Relaxed surfaces of KZr2Se4 (Pnma)

Miller indices refer to the conventional cell with roughly a = 12.5 Å, b = 3.8 Å, c = 14.6 Å. A slab's termination, or an adsorbate's site, needn't be the most stable one. Unless it was free, the lattice is the bulk crystal's, which may come from another functional.

A (313) slab (20 K, 80 Se and 40 Zr atoms), relaxed in r2SCAN+rVV10 with the first 54 atoms held:
140
Lattice="16.9137 0 0 7.6913 16.9009 0 0 0 27.9791" pbc="T T F"
Se 6.014 0.264 11.983
Zr 7.752 2.316 12.023
Se 14.614 5.213 12.008
Se 9.473 4.394 12.061
Zr 17.287 5.602 12.078
Zr 17.369 10.705 12.129
Se 3.032 6.134 12.216
Se 13.071 13.55 12.205
Zr 10.398 13.805 12.507
K 4.594 9.021 12.55
Se 12.771 9.703 12.648
Se 20.881 15.657 12.735
K 1.05 0.433 12.789
K 11.769 6.562 12.756
Se 16.543 8.239 12.81
Se 7.739 14.193 12.897
Zr 10.112 10.09 13.039
K 15.916 14.875 12.995
Se 9.786 0.861 13.33
Se 7.439 10.346 13.34
Zr 20.055 13.191 13.416
Zr 12.446 1.393 13.468
Se 15.118 1.782 13.537
Se 3.346 2.601 13.484
Zr 5.067 4.679 13.522
Se 6.805 6.731 13.563
Se 15.648 11.785 13.905
Se 19.212 10.712 14.074
Se 12.05 3.814 14.442
Se 11.142 15.766 14.417
Zr 5.188 0.917 14.457
Se 6.91 2.995 14.495
Zr 14.723 4.203 14.512
Se 17.382 4.735 14.65
Zr 14.805 9.306 14.563
Se 10.507 12.151 14.639
Zr 7.835 12.406 14.941
K 18.944 7.622 14.984
Se 10.207 8.304 15.082
K 9.205 5.163 15.19
Se 13.98 6.84 15.244
Se 18.317 14.258 15.169
K 23.091 15.935 15.223
Se 22.089 12.794 15.331
K 13.353 13.476 15.429
Zr 7.548 8.691 15.473
Se 4.875 8.947 15.774
Se 14.914 16.363 15.764
Se 0.782 1.202 15.918
Zr 17.491 11.792 15.85
Zr 17.573 16.895 15.902
Se 12.555 0.383 15.971
Zr 2.503 3.28 15.956
Se 4.241 5.332 15.996
K 14.372 0.46 7.553
Se 1.179 1.321 7.7
Se 17.744 12.414 7.672
K 6.243 3.861 7.81
Se 3.149 4.73 8.279
Se 12.926 13.138 8.352
Se 15.054 3.518 8.475
Se 8.675 5.69 8.456
Se 11.841 9.557 8.615
Zr 17.567 3.86 8.837
Zr 15.515 12.896 8.8
Se 7.317 13.942 8.767
Se 20.622 14.514 8.878
Zr 10.482 7.457 9.135
Zr 8.383 16.182 9.145
Se 8.636 1.907 9.445
Se 12.209 5.694 9.49
Se 17.244 6.455 9.457
Zr 19.447 12.242 9.711
Se 15.63 15.281 9.663
Zr 10.261 3.863 9.787
Zr 19.841 6.89 9.793
Se 5.545 7.548 9.758
K 7.178 10.579 9.793
K 14.483 7.906 9.99
K 3.671 1.967 10.233
Se 19.076 9.638 10.2
Zr 13.105 15.051 10.231
Se 15.245 10.957 10.411
K 18.505 16.404 10.382
Se 15.67 0.152 10.511
Zr 12.529 11.364 10.531
Se 10.531 15.75 10.512
Se 12.331 2.306 10.822
Zr 22.39 14.52 10.776
Se 9.93 11.799 10.878
Se 5.901 3.983 11.011
Zr 7.427 6.161 11.043
Zr 14.929 2.814 11.051
Se 17.688 3.1 11.257
Se 9.31 8.117 11.286
Se 21.648 12.087 11.415
Se 18.063 13.294 11.55
Se 16.797 9.203 16.429
Se 13.213 10.41 16.564
Se 9.481 2.496 16.722
Se 8.637 14.38 16.694
Zr 12.24 2.782 16.928
Zr 10.52 16.336 16.936
Se 4.354 1.613 16.968
Se 8.016 10.697 17.101
Se 14.838 3.29 17.157
Zr 12.47 7.977 17.203
Zr 5.417 11.133 17.448
Se 11.499 5.444 17.468
Se 7.416 6.747 17.467
K 16.355 6.093 17.597
Se 19.615 11.54 17.568
K 6.584 3.629 17.746
Zr 4.842 7.446 17.748
Se 15.784 12.858 17.779
K 20.377 14.591 17.989
Zr 16.907 1.733 18.193
K 10.768 11.918 18.186
Se 12.402 14.949 18.221
Zr 15.019 15.607 18.186
Se 19.231 7.216 18.316
Zr 15.413 10.255 18.268
Se 18.533 3.688 18.534
Se 17.616 16.041 18.522
Se 22.651 16.803 18.489
Zr 9.564 6.315 18.834
Zr 7.465 15.04 18.844
Zr 9.602 1.736 19.142
Se 14.238 7.983 19.101
Se 10.629 8.555 19.212
Zr 19.345 9.601 19.179
Se 6.106 12.94 19.365
Se 12.115 2.078 19.504
Se 9.271 16.807 19.523
Se 5.02 9.358 19.627
Se 7.106 0.866 19.7
K 4.012 1.734 20.169
Se 9.076 4.275 20.279
Se 17.116 10.083 20.307
K 12.797 5.136 20.426

A (113) slab (16 K, 64 Se and 32 Zr atoms), relaxed in r2SCAN+rVV10 with the first 46 atoms held:
112
Lattice="13.0552 0 0 3.3215 18.2692 0 0 0 28.5501" pbc="T T F"
K 3.622 3.246 11.88
Se 3.813 6.539 11.928
Zr 3.954 16.439 11.921
Se 14.622 17.655 11.92
Se 3.095 10.355 12.019
K 5.674 12.309 11.976
Zr 7.449 1.611 12.115
Se 2.81 14.018 12.161
Se 6.589 15.471 12.2
Se 6.433 9.2 12.426
Se 5.094 0.555 12.912
Zr 6.449 6.549 12.935
Se 8.784 12.184 13.062
Zr 1.475 6.203 13.267
Zr 13.794 9.894 13.259
Se 6.486 3.913 13.464
Zr 8.821 9.548 13.591
Se 10.176 15.542 13.614
Se 8.836 6.897 14.101
Se 8.68 0.626 14.327
Se 12.46 2.079 14.366
Zr 7.82 14.486 14.411
Se 12.175 5.742 14.508
K 9.596 3.787 14.551
Se 11.456 9.558 14.599
K 11.648 12.851 14.646
Se 3.969 16.711 14.606
Zr 14.637 17.927 14.606
K 2.515 1.074 14.797
Se 2.706 4.367 14.845
Zr 2.847 14.267 14.838
Se 13.514 15.483 14.837
Se 1.987 8.182 14.936
K 4.567 10.137 14.893
Zr 9.663 17.708 15.033
Se 14.758 11.846 15.078
Se 5.482 13.299 15.117
Se 5.326 7.027 15.343
Se 7.308 16.652 15.829
Zr 5.342 4.377 15.853
Se 7.676 10.012 15.98
Zr 13.423 4.031 16.184
Zr 12.687 7.722 16.176
Se 5.379 1.741 16.381
Zr 7.714 7.375 16.508
Se 9.069 13.37 16.531
Se 8.652 1.779 7.665
Se 2.695 2.816 8.41
Se 10.979 4.971 8.54
K 4.755 5.475 8.526
K 12.01 8.192 8.456
Se 1.661 6.398 8.602
Se 14.611 10.174 8.609
K 14.013 17.213 8.584
K 6.883 14.544 8.709
Se 14.129 13.951 8.896
Se 12.465 1.607 9.006
Se 5.038 8.672 8.984
Zr 6.725 0.835 9.13
Zr 13.508 4.099 9.057
Se 7.72 11.294 9.208
Se 7.776 17.753 9.213
Zr 1.799 0.523 9.341
Se 4.187 16.361 9.251
Zr 8.802 3.721 9.406
Se 6.251 3.125 10.109
Zr 2.696 8.371 10.128
Zr 7.377 8.809 10.126
Se 9.799 14.339 10.13
Zr 14.64 12.066 10.346
Se 7.683 6.172 10.403
Zr 9.75 11.832 10.766
Se 11.35 17.633 10.785
Se 9.921 9.153 11.042
Se 9.856 2.805 11.532
Zr 8.932 16.56 11.464
Se 13.561 4.224 11.589
K 10.754 6.103 11.641
Se 13.384 7.955 11.562
K 12.74 14.983 11.645
Se 12.435 11.694 11.675
Zr 12.398 1.761 11.776
Se 1.8 0.644 11.859
Se 7.777 4.646 16.93
Se 10.863 3.462 17.155
Zr 6.617 12.403 17.198
Se 10.904 16.586 17.263
Zr 13.558 15.6 17.362
Se 14.629 18.067 17.532
Se 10.389 7.279 17.573
Zr 14.872 11.955 17.619
Se 2.882 14.477 17.556
Se 1.777 2.06 17.773
Se 14.05 6.075 17.833
K 8.349 1.41 17.946
Se 13.662 9.713 17.928
K 10.563 10.658 17.93
Zr 8.477 15.696 17.881
Se 4.38 11.206 18.016
K 4.825 16.916 18.078
Se 4.039 4.767 18.246
K 3.559 8.078 18.193
Se 12.663 13.336 18.272
Zr 12.421 2.088 18.61
Zr 4.415 2.085 18.685
Zr 11.783 5.283 18.699
Zr 6.42 5.082 19.019
Se 6.82 7.614 19.048
Se 6.678 14.18 19.07
Se 7.814 17.843 19.315
Se 6.408 2.828 20.283
Se 12.126 3.589 20.65
